Relaxed structures from a DFT study of gaseous SiH2(NsBu2); name: (di-sec-butylamido)dihydridosilicon

They can include metastable forms and fragments. An ion may have rearranged or come apart. Learned potentials proposed many of the starting structures.

The neutral form of SiH2(NsBu2) (8 C, 20 H, 1 N and 1 Si atoms, doublet), relaxed in ωB97X-D3(BJ):
30
pbc="F F F"
Si -2.381 0.329 -0.835
H -2.618 1.719 -0.337
H -3.285 -0.624 -0.116
C -0.725 -1.873 2.04
C 0.212 -2.005 0.843
C -0.427 -1.56 -0.481
C 0.417 -1.958 -1.695
N -0.762 -0.128 -0.471
C 0.354 0.828 -0.45
C 0.385 1.681 -1.722
C 0.327 1.672 0.835
C 1.544 2.579 1.015
H -1.083 -0.839 2.153
H -1.612 -2.516 1.918
H -0.224 -2.166 2.976
H 1.136 -1.424 1.014
H 0.534 -3.055 0.735
H -1.39 -2.094 -0.566
H -0.077 -1.643 -2.627
H 0.553 -3.051 -1.728
H 1.419 -1.502 -1.666
H 1.286 0.239 -0.427
H 1.282 2.318 -1.759
H -0.497 2.339 -1.775
H 0.383 1.037 -2.614
H 0.255 0.979 1.688
H -0.598 2.271 0.848
H 2.483 2.004 0.949
H 1.524 3.071 2
H 1.585 3.373 0.253

The cation of SiH2(NsBu2) (8 C, 20 H, 1 N and 1 Si atoms, charge +1, singlet), relaxed in ωB97X-D3(BJ):
30
pbc="F F F"
Si -1.803 1.118 -0.257
H -1.718 2.578 -0.358
H -3.103 0.471 -0.032
C -0.76 -1.723 1.921
C -0.129 -2.085 0.579
C -0.74 -1.344 -0.612
C -0.263 -1.864 -1.965
N -0.519 0.138 -0.514
C 0.884 0.643 -0.577
C 1.02 1.738 -1.633
C 1.381 1.064 0.819
C 0.55 2.124 1.532
H -0.608 -0.663 2.181
H -1.844 -1.922 1.917
H -0.321 -2.319 2.735
H 0.962 -1.928 0.598
H -0.268 -3.161 0.386
H -1.834 -1.482 -0.564
H -0.703 -1.287 -2.792
H -0.573 -2.913 -2.078
H 0.832 -1.835 -2.06
H 1.491 -0.212 -0.899
H 2.077 2.024 -1.738
H 0.462 2.65 -1.371
H 0.664 1.381 -2.611
H 2.409 1.439 0.688
H 1.462 0.172 1.458
H 0.453 3.056 0.954
H 1.006 2.385 2.498
H -0.467 1.76 1.793

The anion of SiH2(NsBu2) (8 C, 20 H, 1 N and 1 Si atoms, charge -1, singlet), relaxed in ωB97X-D3(BJ):
30
pbc="F F F"
Si 0.585 -1.589 1.324
H 0.722 -0.829 2.663
H -0.832 -2.108 1.662
C -0.039 -2.086 -2.209
C 1.21 -1.298 -1.83
C 0.909 -0.018 -1.03
C 2.215 0.739 -0.739
N 0.135 -0.242 0.187
C -1.007 0.65 0.35
C -2.322 -0.016 -0.089
C -1.138 1.217 1.771
C 0.065 2.054 2.192
H -0.568 -2.414 -1.301
H 0.217 -2.983 -2.8
H -0.736 -1.474 -2.808
H 1.87 -1.938 -1.222
H 1.769 -1.012 -2.742
H 0.298 0.622 -1.699
H 2.833 0.136 -0.052
H 2 1.7 -0.245
H 2.797 0.938 -1.659
H -0.848 1.528 -0.311
H -2.262 -0.324 -1.145
H -2.494 -0.919 0.518
H -3.187 0.663 0.028
H -2.059 1.829 1.819
H -1.267 0.378 2.474
H -0.053 2.448 3.216
H 0.975 1.436 2.166
H 0.211 2.914 1.512
